Relaxed structures from a DFT study of Ru(C2H5) adsorbed on Ru(10-11)

They can include metastable forms and reference structures, such as a clean host or a free molecule. Learned potentials proposed many of the starting structures, and made any amorphous part.

A slab (C2H5Ru57), relaxed in rev-vdW-DF2 with the first 28 atoms held:
64
Lattice="9.7555 0 0 -4.8777 9.4871 0 0 0 25" pbc="T T F"
Ru 3.493 0 6
Ru 8.371 1.355 6
Ru 3.493 2.711 6
Ru -1.385 4.066 6
Ru 3.493 5.421 6
Ru -1.385 6.777 6
Ru 3.493 8.132 6
Ru 0.866 0 6.343
Ru 5.743 1.355 6.343
Ru 0.866 2.711 6.343
Ru 5.744 4.066 6.343
Ru 0.866 5.421 6.343
Ru 5.744 6.777 6.343
Ru 0.866 8.132 6.343
Ru 7.241 0 8.058
Ru 2.363 1.355 8.058
Ru 7.241 2.711 8.058
Ru 2.363 4.066 8.058
Ru -2.515 5.421 8.058
Ru 2.363 6.777 8.058
Ru -2.515 8.132 8.058
Ru 4.614 0 8.401
Ru -0.264 1.355 8.401
Ru 4.614 2.711 8.401
Ru -0.264 4.066 8.401
Ru 4.614 5.421 8.401
Ru -0.264 6.777 8.401
Ru 4.614 8.132 8.401
Ru 1.214 0.002 10.148
Ru 1.236 2.714 10.132
Ru 1.234 8.143 10.131
Ru 6.094 1.368 10.15
Ru 6.106 4.076 10.157
Ru 1.233 5.427 10.15
Ru 6.106 6.779 10.156
Ru 8.347 0.006 10.486
Ru 3.47 1.359 10.486
Ru 8.354 2.714 10.471
Ru 3.477 4.071 10.489
Ru -1.405 5.427 10.489
Ru 3.478 6.782 10.489
Ru -1.402 8.137 10.473
Ru 0.134 1.37 12.136
Ru 5 2.712 12.145
Ru 5.029 5.424 12.139
Ru 4.994 8.139 12.146
Ru 0.128 9.485 12.137
Ru 0.13 4.053 12.187
Ru 0.131 6.797 12.186
Ru 2.324 0.004 12.418
Ru 7.207 1.362 12.423
Ru 2.342 2.709 12.43
Ru 2.358 5.427 12.441
Ru 2.338 8.15 12.429
Ru 7.248 3.981 12.517
Ru -2.509 6.873 12.511
Ru -1.121 5.428 13.908
C -1.08 5.431 15.946
H -0.641 4.447 16.198
H -0.339 6.221 16.178
H 6.598 4.89 16.341
H -2.857 6.642 16.328
C -2.43 5.669 16.609
H -2.324 5.66 17.709

A slab (C2H5Ru57), relaxed in rev-vdW-DF2 with the first 28 atoms held:
64
Lattice="9.7555 0 0 -4.8777 9.4871 0 0 0 25" pbc="T T F"
Ru 3.493 0 6
Ru 8.371 1.355 6
Ru 3.493 2.711 6
Ru -1.385 4.066 6
Ru 3.493 5.421 6
Ru -1.385 6.777 6
Ru 3.493 8.132 6
Ru 0.866 0 6.343
Ru 5.743 1.355 6.343
Ru 0.866 2.711 6.343
Ru 5.744 4.066 6.343
Ru 0.866 5.421 6.343
Ru 5.744 6.777 6.343
Ru 0.866 8.132 6.343
Ru 7.241 0 8.058
Ru 2.363 1.355 8.058
Ru 7.241 2.711 8.058
Ru 2.363 4.066 8.058
Ru -2.515 5.421 8.058
Ru 2.363 6.777 8.058
Ru -2.515 8.132 8.058
Ru 4.614 0 8.401
Ru -0.264 1.355 8.401
Ru 4.614 2.711 8.401
Ru -0.264 4.066 8.401
Ru 4.614 5.421 8.401
Ru -0.264 6.777 8.401
Ru 4.614 8.132 8.401
Ru 1.237 0.003 10.13
Ru 1.233 2.715 10.148
Ru 1.234 5.433 10.131
Ru 6.091 6.778 10.148
Ru 1.217 8.144 10.15
Ru 6.106 1.366 10.157
Ru 6.106 4.068 10.157
Ru 8.354 0.004 10.472
Ru 3.477 1.359 10.489
Ru 8.35 2.716 10.489
Ru 3.478 4.071 10.489
Ru -1.403 5.426 10.473
Ru 3.469 6.783 10.486
Ru -1.407 8.135 10.486
Ru 5.003 0.002 12.146
Ru 5.027 2.714 12.139
Ru 4.995 5.428 12.147
Ru 0.128 6.774 12.137
Ru 5.012 8.147 12.135
Ru 0.128 1.34 12.191
Ru 0.129 4.087 12.182
Ru 2.342 -0.001 12.43
Ru 2.355 2.718 12.439
Ru 2.338 5.438 12.429
Ru -2.553 6.781 12.419
Ru 2.33 8.138 12.424
Ru 7.246 1.275 12.519
Ru 7.248 4.161 12.512
Ru -1.097 2.708 13.908
C -0.996 2.67 15.947
H 1.122 3.198 16.094
H 8.884 1.6 16.197
H 0.023 4.594 16.171
H 7.765 3.005 16.293
C 0.144 3.541 16.462
H 0.179 3.507 17.566

A slab (C2H5Ru57), relaxed in rev-vdW-DF2 with the first 28 atoms held:
64
Lattice="9.7555 0 0 -4.8777 9.4871 0 0 0 25" pbc="T T F"
Ru 3.493 0 6
Ru 8.371 1.355 6
Ru 3.493 2.711 6
Ru -1.385 4.066 6
Ru 3.493 5.421 6
Ru -1.385 6.777 6
Ru 3.493 8.132 6
Ru 0.866 0 6.343
Ru 5.743 1.355 6.343
Ru 0.866 2.711 6.343
Ru 5.744 4.066 6.343
Ru 0.866 5.421 6.343
Ru 5.744 6.777 6.343
Ru 0.866 8.132 6.343
Ru 7.241 0 8.058
Ru 2.363 1.355 8.058
Ru 7.241 2.711 8.058
Ru 2.363 4.066 8.058
Ru -2.515 5.421 8.058
Ru 2.363 6.777 8.058
Ru -2.515 8.132 8.058
Ru 4.614 0 8.401
Ru -0.264 1.355 8.401
Ru 4.614 2.711 8.401
Ru -0.264 4.066 8.401
Ru 4.614 5.421 8.401
Ru -0.264 6.777 8.401
Ru 4.614 8.132 8.401
Ru 1.236 0.003 10.131
Ru 1.233 2.716 10.148
Ru 1.234 5.433 10.13
Ru 6.091 6.778 10.148
Ru 1.217 8.144 10.15
Ru 6.106 1.365 10.157
Ru 6.106 4.068 10.157
Ru 8.354 0.004 10.472
Ru 3.477 1.36 10.489
Ru 8.35 2.716 10.489
Ru 3.478 4.071 10.489
Ru -1.403 5.427 10.473
Ru 3.469 6.783 10.486
Ru -1.407 8.135 10.486
Ru 5.003 0.002 12.146
Ru 5.028 2.713 12.139
Ru 4.995 5.428 12.147
Ru 0.128 6.773 12.136
Ru 5.012 8.147 12.135
Ru 0.129 1.34 12.191
Ru 0.129 4.087 12.182
Ru 2.343 -0.001 12.43
Ru 2.356 2.717 12.44
Ru 2.337 5.438 12.429
Ru -2.553 6.781 12.419
Ru 2.33 8.137 12.423
Ru 7.247 1.274 12.519
Ru 7.248 4.162 12.512
Ru -1.104 2.714 13.908
C -1.019 2.695 15.947
H 0.952 3.628 16.117
H -0.691 1.668 16.196
H -0.4 4.779 16.188
H 7.692 2.828 16.282
C -0.077 3.769 16.477
H -0.045 3.738 17.581

A slab (C2H5Ru57), relaxed in rev-vdW-DF2 with the first 28 atoms held:
64
Lattice="9.7555 0 0 -4.8777 9.4871 0 0 0 25" pbc="T T F"
Ru 3.493 0 6
Ru 8.371 1.355 6
Ru 3.493 2.711 6
Ru -1.385 4.066 6
Ru 3.493 5.421 6
Ru -1.385 6.777 6
Ru 3.493 8.132 6
Ru 0.866 0 6.343
Ru 5.743 1.355 6.343
Ru 0.866 2.711 6.343
Ru 5.744 4.066 6.343
Ru 0.866 5.421 6.343
Ru 5.744 6.777 6.343
Ru 0.866 8.132 6.343
Ru 7.241 0 8.058
Ru 2.363 1.355 8.058
Ru 7.241 2.711 8.058
Ru 2.363 4.066 8.058
Ru -2.515 5.421 8.058
Ru 2.363 6.777 8.058
Ru -2.515 8.132 8.058
Ru 4.614 0 8.401
Ru -0.264 1.355 8.401
Ru 4.614 2.711 8.401
Ru -0.264 4.066 8.401
Ru 4.614 5.421 8.401
Ru -0.264 6.777 8.401
Ru 4.614 8.132 8.401
Ru 6.111 1.361 10.15
Ru 6.111 4.077 10.132
Ru 1.214 5.423 10.148
Ru 6.094 6.789 10.15
Ru 1.236 8.135 10.132
Ru 1.228 0.01 10.157
Ru 1.228 2.713 10.156
Ru 8.355 0.005 10.489
Ru 3.473 1.361 10.488
Ru 8.356 2.716 10.489
Ru 3.476 4.071 10.473
Ru -1.409 5.427 10.486
Ru 3.47 6.78 10.486
Ru -1.401 8.135 10.471
Ru 0.151 1.357 12.139
Ru 0.117 4.073 12.146
Ru 5.006 5.419 12.137
Ru 0.134 6.791 12.136
Ru 5 8.133 12.145
Ru 5.009 2.73 12.186
Ru 0.13 9.474 12.187
Ru 7.236 1.361 12.441
Ru 7.216 4.083 12.43
Ru 2.325 5.425 12.418
Ru -2.548 6.784 12.423
Ru 2.342 8.13 12.43
Ru 2.369 2.807 12.512
Ru -2.507 9.403 12.517
Ru 3.757 1.359 13.908
C 3.799 1.351 15.946
H 4.344 0.418 16.188
H 4.448 2.214 16.187
H 1.796 0.577 16.34
H 1.898 2.351 16.339
C 2.432 1.43 16.613
H 2.54 1.424 17.712

A slab (C2H5Ru57), relaxed in rev-vdW-DF2 with the first 28 atoms held:
64
Lattice="9.7555 0 0 -4.8777 9.4871 0 0 0 25" pbc="T T F"
Ru 3.493 0 6
Ru 8.371 1.355 6
Ru 3.493 2.711 6
Ru -1.385 4.066 6
Ru 3.493 5.421 6
Ru -1.385 6.777 6
Ru 3.493 8.132 6
Ru 0.866 0 6.343
Ru 5.743 1.355 6.343
Ru 0.866 2.711 6.343
Ru 5.744 4.066 6.343
Ru 0.866 5.421 6.343
Ru 5.744 6.777 6.343
Ru 0.866 8.132 6.343
Ru 7.241 0 8.058
Ru 2.363 1.355 8.058
Ru 7.241 2.711 8.058
Ru 2.363 4.066 8.058
Ru -2.515 5.421 8.058
Ru 2.363 6.777 8.058
Ru -2.515 8.132 8.058
Ru 4.614 0 8.401
Ru -0.264 1.355 8.401
Ru 4.614 2.711 8.401
Ru -0.264 4.066 8.401
Ru 4.614 5.421 8.401
Ru -0.264 6.777 8.401
Ru 4.614 8.132 8.401
Ru 1.236 0.003 10.131
Ru 1.233 2.716 10.148
Ru 1.234 5.433 10.13
Ru 6.091 6.778 10.148
Ru 1.217 8.144 10.15
Ru 6.106 1.366 10.157
Ru 6.106 4.068 10.157
Ru 8.354 0.005 10.472
Ru 3.477 1.36 10.489
Ru 8.35 2.716 10.489
Ru 3.478 4.071 10.489
Ru -1.403 5.427 10.473
Ru 3.469 6.783 10.486
Ru -1.408 8.136 10.486
Ru 5.002 0.002 12.146
Ru 5.028 2.713 12.139
Ru 4.995 5.428 12.147
Ru 0.128 6.774 12.137
Ru 5.011 8.147 12.135
Ru 0.129 1.34 12.19
Ru 0.128 4.087 12.183
Ru 2.356 2.717 12.44
Ru 2.337 5.438 12.429
Ru -2.553 6.781 12.418
Ru 2.33 8.137 12.424
Ru -2.535 9.486 12.43
Ru 7.248 1.273 12.518
Ru 7.248 4.163 12.512
Ru -1.106 2.718 13.908
C -1.027 2.715 15.948
H 0.714 4.03 16.118
H -0.502 1.773 16.191
H -0.845 4.877 16.218
H 7.679 2.637 16.281
C -0.318 3.952 16.488
H -0.268 3.911 17.591
